Relaxed structures from a DFT study of SiCl4 adsorbed on β-Si3N4(0001) with 6.0 F and 6.0 NH per nm²

They can include metastable forms and reference structures, such as a clean host or a free molecule. Learned potentials proposed many of the starting structures, and made any amorphous part.

A slab (Cl4F9H27N60Si46), relaxed in r2SCAN+rVV10 with the first 60 atoms held:
146
Lattice="13.1581 0 0 -6.5791 11.3953 0 0 0 29" pbc="T T F"
H 10.907 0.976 5
H 6.859 1.361 5
H 1.971 1.461 5
H 4.328 4.775 5
H 0.28 5.159 5
H 8.55 5.26 5
H -2.251 8.573 5
H 6.859 8.957 5
H 1.971 9.058 5
H 4.546 1.866 5.36
H -0.657 2.727 5.36
H 9.268 3.005 5.359
H -2.033 5.664 5.36
H 5.922 6.525 5.36
H 2.689 6.803 5.359
H 4.546 9.463 5.36
H -0.657 10.323 5.36
H -3.89 10.602 5.359
N 8.772 0 6.197
Si 10.487 0.212 6.197
Si 7.731 1.379 6.197
Si 1.52 2.207 6.197
N -0.203 2.392 6.197
N 4.609 2.426 6.197
N 8.752 2.779 6.197
N 2.193 3.798 6.197
Si 3.908 4.011 6.197
Si 1.152 5.177 6.197
Si 8.099 6.006 6.197
N -1.97 6.225 6.197
N 6.376 6.191 6.197
N 2.173 6.577 6.197
N -4.386 7.597 6.197
Si -2.672 7.809 6.197
Si 7.731 8.975 6.197
Si 1.52 9.804 6.197
N -0.203 9.989 6.197
N 4.609 10.023 6.197
N -4.406 10.375 6.197
N 4.386 0 7.649
N 10.985 1.02 7.649
N 1.97 1.372 7.649
N 6.782 1.406 7.649
Si 5.059 1.591 7.649
Si -1.152 2.42 7.649
Si 9.251 3.586 7.649
N -2.193 3.799 7.649
N 4.406 4.818 7.649
N 0.203 5.205 7.649
N 8.549 5.171 7.649
Si -1.52 5.389 7.649
Si 5.427 6.218 7.649
Si 2.672 7.384 7.649
N 4.386 7.597 7.649
N -2.173 8.617 7.649
N 1.97 8.969 7.649
N 6.782 9.003 7.649
Si 5.059 9.188 7.649
Si -1.152 10.017 7.649
Si -3.908 11.183 7.649
N 8.772 0 9.104
Si 10.488 0.202 9.092
Si 7.739 1.385 9.091
Si 1.51 2.21 9.092
N -0.219 2.387 9.103
N 4.621 2.415 9.105
N 8.755 2.794 9.103
N 2.193 3.798 9.104
Si 3.91 4 9.093
Si 1.16 5.184 9.092
Si 8.089 6.01 9.092
N -1.958 6.215 9.104
N 6.36 6.186 9.104
N 2.177 6.592 9.104
N -4.386 7.598 9.104
Si -2.669 7.8 9.093
Si 7.739 8.983 9.093
Si 1.509 9.808 9.092
N -0.219 9.984 9.105
N 4.621 10.013 9.104
N -4.403 10.391 9.104
N 10.948 1.029 10.536
N 1.992 1.397 10.537
N 6.793 1.372 10.536
N 4.371 4.825 10.538
N 0.214 5.17 10.536
N 8.573 5.198 10.536
N -2.207 8.624 10.537
N 1.994 8.995 10.534
N 6.794 8.97 10.537
Si 5.076 1.588 10.572
Si -1.165 2.408 10.568
Si 9.244 3.604 10.568
Si -1.502 5.388 10.57
Si 5.417 6.204 10.571
Si 2.665 7.4 10.57
Si 5.077 9.186 10.571
Si -1.161 10.002 10.573
Si -3.913 11.198 10.571
N 4.387 -0.001 10.674
N -2.194 3.801 10.668
N 4.387 7.597 10.673
N -0.146 2.359 11.941
N 4.61 2.497 11.947
N 8.691 2.744 11.943
N 6.438 6.151 11.946
N -1.967 6.298 11.945
N 2.11 6.54 11.944
N -0.14 9.949 11.948
N 4.613 10.098 11.945
N -4.466 10.338 11.946
Si 10.465 0.231 11.981
Si 7.731 1.352 11.977
Si 1.539 2.219 11.978
Si 3.885 4.026 11.982
Si 1.148 5.148 11.981
Si 8.125 6.016 11.982
Si -2.692 7.826 11.983
Si 7.728 8.947 11.982
Si 1.548 9.814 11.98
N 8.773 0 12.135
N 2.192 3.796 12.133
N -4.385 7.596 12.135
H 4.63 1.971 12.814
H -0.612 2.591 12.809
H 9.129 3.03 12.81
H -1.937 5.775 12.812
H 5.972 6.391 12.812
H 2.553 6.821 12.809
H 4.641 9.575 12.811
H -0.602 10.197 12.815
H -3.997 10.598 12.806
F 2.066 8.986 13.242
F 10.924 1.072 13.255
F 6.771 1.341 13.25
F 2.015 1.396 13.257
F 4.343 4.868 13.256
F 0.19 5.127 13.255
F 8.623 5.196 13.255
F -2.233 8.667 13.257
F 6.768 8.923 13.254
Cl 4.195 0.436 15.054
Cl 0.554 10.399 15.566
Si 5.806 0.347 16.289
Cl 6.653 2.174 16.424
Cl -1.398 11.154 18.119

A slab (Cl4F9H27N60Si46), relaxed in r2SCAN+rVV10 with the first 60 atoms held:
146
Lattice="13.1581 0 0 -6.5791 11.3953 0 0 0 29" pbc="T T F"
H 10.907 0.976 5
H 6.859 1.361 5
H 1.971 1.461 5
H 4.328 4.775 5
H 0.28 5.159 5
H 8.55 5.26 5
H -2.251 8.573 5
H 6.859 8.957 5
H 1.971 9.058 5
H 4.546 1.866 5.36
H -0.657 2.727 5.36
H 9.268 3.005 5.359
H -2.033 5.664 5.36
H 5.922 6.525 5.36
H 2.689 6.803 5.359
H 4.546 9.463 5.36
H -0.657 10.323 5.36
H -3.89 10.602 5.359
N 8.772 0 6.197
Si 10.487 0.212 6.197
Si 7.731 1.379 6.197
Si 1.52 2.207 6.197
N -0.203 2.392 6.197
N 4.609 2.426 6.197
N 8.752 2.779 6.197
N 2.193 3.798 6.197
Si 3.908 4.011 6.197
Si 1.152 5.177 6.197
Si 8.099 6.006 6.197
N -1.97 6.225 6.197
N 6.376 6.191 6.197
N 2.173 6.577 6.197
N -4.386 7.597 6.197
Si -2.672 7.809 6.197
Si 7.731 8.975 6.197
Si 1.52 9.804 6.197
N -0.203 9.989 6.197
N 4.609 10.023 6.197
N -4.406 10.375 6.197
N 4.386 0 7.649
N 10.985 1.02 7.649
N 1.97 1.372 7.649
N 6.782 1.406 7.649
Si 5.059 1.591 7.649
Si -1.152 2.42 7.649
Si 9.251 3.586 7.649
N -2.193 3.799 7.649
N 4.406 4.818 7.649
N 0.203 5.205 7.649
N 8.549 5.171 7.649
Si -1.52 5.389 7.649
Si 5.427 6.218 7.649
Si 2.672 7.384 7.649
N 4.386 7.597 7.649
N -2.173 8.617 7.649
N 1.97 8.969 7.649
N 6.782 9.003 7.649
Si 5.059 9.188 7.649
Si -1.152 10.017 7.649
Si -3.908 11.183 7.649
N 8.772 0 9.104
Si 10.488 0.202 9.092
Si 7.738 1.385 9.092
Si 1.51 2.211 9.091
N -0.218 2.387 9.104
N 4.621 2.415 9.105
N 8.755 2.794 9.104
N 2.193 3.798 9.104
Si 3.91 4 9.093
Si 1.16 5.184 9.092
Si 8.089 6.01 9.092
N -1.957 6.215 9.104
N 6.36 6.185 9.104
N 2.177 6.592 9.104
N -4.386 7.597 9.104
Si -2.669 7.8 9.093
Si 7.739 8.982 9.092
Si 1.509 9.808 9.093
N -0.219 9.984 9.105
N 4.621 10.013 9.104
N -4.403 10.391 9.104
N 10.95 1.029 10.536
N 1.993 1.397 10.535
N 6.792 1.372 10.537
N 4.371 4.825 10.538
N 0.214 5.171 10.537
N 8.575 5.197 10.536
N -2.209 8.625 10.537
N 1.994 8.995 10.537
N 6.792 8.968 10.534
Si 5.075 1.589 10.573
Si -1.163 2.407 10.569
Si 9.245 3.603 10.568
Si -1.502 5.389 10.57
Si 5.417 6.203 10.571
Si 2.665 7.4 10.571
Si 5.076 9.185 10.57
Si -1.163 10.003 10.572
Si -3.916 11.197 10.572
N 4.385 -0.001 10.675
N -2.192 3.8 10.67
N 4.386 7.596 10.674
N -0.143 2.355 11.944
N 4.609 2.497 11.948
N 8.692 2.744 11.942
N 6.439 6.148 11.945
N -1.967 6.299 11.946
N 2.108 6.543 11.946
N -0.142 9.95 11.947
N 4.612 10.097 11.944
N -4.472 10.338 11.947
Si 10.465 0.23 11.98
Si 7.731 1.353 11.978
Si 1.543 2.22 11.976
Si 3.886 4.027 11.983
Si 1.147 5.149 11.982
Si 8.126 6.015 11.981
Si -2.694 7.827 11.983
Si 7.725 8.944 11.979
Si 1.545 9.815 11.982
N 8.773 0 12.131
N 2.192 3.798 12.134
N -4.387 7.595 12.135
H 4.604 1.963 12.81
H -0.608 2.594 12.811
H 9.128 3.031 12.81
H -1.942 5.775 12.812
H 5.973 6.39 12.812
H 2.551 6.825 12.812
H 4.632 9.572 12.81
H -0.612 10.177 12.815
H -4.012 10.603 12.81
F 2.04 1.395 13.247
F 6.752 8.906 13.244
F 10.925 1.071 13.255
F 6.781 1.339 13.257
F 4.342 4.871 13.256
F 0.189 5.125 13.256
F 8.626 5.195 13.254
F -2.236 8.668 13.257
F 2.047 8.997 13.255
Cl 4.567 0.344 15.042
Cl -5.038 10.508 15.556
Si 2.949 0.372 16.272
Cl 2.222 2.253 16.388
Cl -3.05 11.154 18.109

A slab (Cl4F9H27N60Si46), relaxed in r2SCAN+rVV10 with the first 60 atoms held:
146
Lattice="13.1581 0 0 -6.5791 11.3953 0 0 0 29" pbc="T T F"
H 10.907 0.976 5
H 6.859 1.361 5
H 1.971 1.461 5
H 4.328 4.775 5
H 0.28 5.159 5
H 8.55 5.26 5
H -2.251 8.573 5
H 6.859 8.957 5
H 1.971 9.058 5
H 4.546 1.866 5.36
H -0.657 2.727 5.36
H 9.268 3.005 5.359
H -2.033 5.664 5.36
H 5.922 6.525 5.36
H 2.689 6.803 5.359
H 4.546 9.463 5.36
H -0.657 10.323 5.36
H -3.89 10.602 5.359
N 8.772 0 6.197
Si 10.487 0.212 6.197
Si 7.731 1.379 6.197
Si 1.52 2.207 6.197
N -0.203 2.392 6.197
N 4.609 2.426 6.197
N 8.752 2.779 6.197
N 2.193 3.798 6.197
Si 3.908 4.011 6.197
Si 1.152 5.177 6.197
Si 8.099 6.006 6.197
N -1.97 6.225 6.197
N 6.376 6.191 6.197
N 2.173 6.577 6.197
N -4.386 7.597 6.197
Si -2.672 7.809 6.197
Si 7.731 8.975 6.197
Si 1.52 9.804 6.197
N -0.203 9.989 6.197
N 4.609 10.023 6.197
N -4.406 10.375 6.197
N 4.386 0 7.649
N 10.985 1.02 7.649
N 1.97 1.372 7.649
N 6.782 1.406 7.649
Si 5.059 1.591 7.649
Si -1.152 2.42 7.649
Si 9.251 3.586 7.649
N -2.193 3.799 7.649
N 4.406 4.818 7.649
N 0.203 5.205 7.649
N 8.549 5.171 7.649
Si -1.52 5.389 7.649
Si 5.427 6.218 7.649
Si 2.672 7.384 7.649
N 4.386 7.597 7.649
N -2.173 8.617 7.649
N 1.97 8.969 7.649
N 6.782 9.003 7.649
Si 5.059 9.188 7.649
Si -1.152 10.017 7.649
Si -3.908 11.183 7.649
N 8.772 0 9.104
Si 10.489 0.202 9.093
Si 7.739 1.385 9.092
Si 1.51 2.211 9.092
N -0.219 2.387 9.105
N 4.621 2.416 9.104
N 8.755 2.795 9.105
N 2.192 3.799 9.104
Si 3.909 4.001 9.092
Si 1.159 5.184 9.093
Si 8.089 6.009 9.093
N -1.958 6.214 9.105
N 6.361 6.185 9.104
N 2.176 6.593 9.104
N -4.386 7.597 9.104
Si -2.67 7.799 9.092
Si 7.739 8.982 9.092
Si 1.51 9.808 9.092
N -0.218 9.984 9.104
N 4.621 10.013 9.104
N -4.403 10.391 9.104
N 10.949 1.028 10.538
N 1.995 1.399 10.536
N 6.793 1.372 10.536
N 4.37 4.826 10.536
N 0.214 5.17 10.538
N 8.574 5.197 10.538
N -2.209 8.625 10.536
N 1.994 8.996 10.536
N 6.793 8.969 10.536
Si 5.077 1.588 10.57
Si -1.162 2.406 10.572
Si 9.244 3.602 10.571
Si -1.502 5.388 10.572
Si 5.416 6.205 10.57
Si 2.665 7.401 10.57
Si 5.077 9.185 10.57
Si -1.163 10.003 10.57
Si -3.914 11.199 10.57
N 4.386 0 10.671
N -2.193 3.799 10.674
N 4.386 7.597 10.671
N -0.141 2.353 11.946
N 4.611 2.498 11.944
N 8.687 2.744 11.946
N 6.437 6.153 11.944
N -1.967 6.299 11.946
N 2.11 6.543 11.945
N -0.142 9.952 11.944
N 4.611 10.095 11.944
N -4.469 10.341 11.944
Si 10.465 0.227 11.982
Si 7.727 1.35 11.982
Si 1.546 2.218 11.982
Si 3.886 4.027 11.98
Si 1.15 5.151 11.982
Si 8.122 6.018 11.982
Si -2.694 7.827 11.982
Si 7.728 8.949 11.98
Si 1.544 9.815 11.98
N 8.772 0 12.135
N 2.193 3.799 12.135
N -4.386 7.597 12.135
H 4.64 1.976 12.811
H -0.607 2.592 12.813
H 9.127 3.029 12.813
H -1.94 5.776 12.813
H 5.972 6.392 12.813
H 2.549 6.826 12.813
H 4.637 9.573 12.813
H -0.609 10.188 12.811
H -4.031 10.627 12.811
F 10.925 1.064 13.26
F 6.768 1.328 13.255
F 2.045 1.399 13.255
F 4.352 4.863 13.254
F 0.195 5.131 13.26
F 8.617 5.2 13.26
F -2.234 8.669 13.255
F 6.77 8.934 13.254
F 2.036 8.993 13.254
Cl 6.03 6.609 15.568
Cl 2.72 6.675 15.575
Cl 4.432 9.508 15.567
Si 4.396 7.598 16.237
Cl 4.401 7.601 18.257

A slab (Cl4F9H27N60Si46), relaxed in r2SCAN+rVV10 with the first 60 atoms held:
146
Lattice="13.1581 0 0 -6.5791 11.3953 0 0 0 29" pbc="T T F"
H 10.907 0.976 5
H 6.859 1.361 5
H 1.971 1.461 5
H 4.328 4.775 5
H 0.28 5.159 5
H 8.55 5.26 5
H -2.251 8.573 5
H 6.859 8.957 5
H 1.971 9.058 5
H 4.546 1.866 5.36
H -0.657 2.727 5.36
H 9.268 3.005 5.359
H -2.033 5.664 5.36
H 5.922 6.525 5.36
H 2.689 6.803 5.359
H 4.546 9.463 5.36
H -0.657 10.323 5.36
H -3.89 10.602 5.359
N 8.772 0 6.197
Si 10.487 0.212 6.197
Si 7.731 1.379 6.197
Si 1.52 2.207 6.197
N -0.203 2.392 6.197
N 4.609 2.426 6.197
N 8.752 2.779 6.197
N 2.193 3.798 6.197
Si 3.908 4.011 6.197
Si 1.152 5.177 6.197
Si 8.099 6.006 6.197
N -1.97 6.225 6.197
N 6.376 6.191 6.197
N 2.173 6.577 6.197
N -4.386 7.597 6.197
Si -2.672 7.809 6.197
Si 7.731 8.975 6.197
Si 1.52 9.804 6.197
N -0.203 9.989 6.197
N 4.609 10.023 6.197
N -4.406 10.375 6.197
N 4.386 0 7.649
N 10.985 1.02 7.649
N 1.97 1.372 7.649
N 6.782 1.406 7.649
Si 5.059 1.591 7.649
Si -1.152 2.42 7.649
Si 9.251 3.586 7.649
N -2.193 3.799 7.649
N 4.406 4.818 7.649
N 0.203 5.205 7.649
N 8.549 5.171 7.649
Si -1.52 5.389 7.649
Si 5.427 6.218 7.649
Si 2.672 7.384 7.649
N 4.386 7.597 7.649
N -2.173 8.617 7.649
N 1.97 8.969 7.649
N 6.782 9.003 7.649
Si 5.059 9.188 7.649
Si -1.152 10.017 7.649
Si -3.908 11.183 7.649
N 8.772 0 9.104
Si 10.489 0.202 9.093
Si 7.739 1.385 9.092
Si 1.509 2.211 9.092
N -0.219 2.387 9.105
N 4.621 2.416 9.105
N 8.755 2.794 9.105
N 2.192 3.798 9.103
Si 3.908 4 9.09
Si 1.159 5.184 9.093
Si 8.089 6.009 9.093
N -1.958 6.214 9.104
N 6.361 6.186 9.103
N 2.176 6.592 9.104
N -4.386 7.597 9.104
Si -2.669 7.799 9.093
Si 7.739 8.982 9.093
Si 1.51 9.807 9.093
N -0.218 9.984 9.105
N 4.621 10.013 9.104
N -4.403 10.391 9.104
N 10.95 1.027 10.537
N 1.996 1.399 10.536
N 6.793 1.371 10.536
N 4.368 4.829 10.531
N 0.213 5.17 10.537
N 8.574 5.197 10.537
N -2.209 8.626 10.537
N 1.995 8.995 10.536
N 6.793 8.969 10.537
Si 5.077 1.591 10.572
Si -1.163 2.406 10.572
Si 9.242 3.602 10.572
Si -1.504 5.388 10.572
Si 5.417 6.205 10.57
Si 2.665 7.399 10.571
Si 5.076 9.185 10.571
Si -1.162 10.003 10.572
Si -3.913 11.2 10.57
N 4.387 0.002 10.675
N -2.194 3.798 10.675
N 4.386 7.596 10.673
N -0.141 2.35 11.947
N 4.616 2.507 11.947
N 8.683 2.744 11.948
N 6.438 6.15 11.944
N -1.968 6.3 11.946
N 2.107 6.543 11.946
N -0.14 9.949 11.946
N 4.612 10.095 11.947
N -4.468 10.342 11.944
Si 10.466 0.228 11.982
Si 7.728 1.347 11.979
Si 1.546 2.217 11.982
Si 3.881 4.032 11.973
Si 1.146 5.15 11.982
Si 8.123 6.016 11.983
Si -2.695 7.828 11.982
Si 7.728 8.95 11.981
Si 1.547 9.813 11.982
N 2.191 3.798 12.132
N -4.388 7.598 12.136
N 2.195 11.393 12.132
H 4.642 1.988 12.817
H -0.608 2.588 12.813
H 9.125 3.028 12.814
H -1.945 5.775 12.812
H 5.975 6.389 12.813
H 2.558 6.819 12.81
H 4.632 9.568 12.811
H -0.606 10.187 12.813
H -4.031 10.628 12.812
F 4.33 4.899 13.234
F 10.923 1.072 13.255
F 6.766 1.313 13.252
F 2.047 1.399 13.255
F 0.188 5.125 13.257
F 8.626 5.198 13.256
F -2.235 8.671 13.255
F 6.771 8.941 13.256
F 2.047 8.995 13.255
Cl 6.337 3.566 15.357
Cl 5.883 6.85 15.402
Cl 3.432 4.827 16.34
Si 5.436 5.094 16.321
Cl 6.113 5.182 18.225
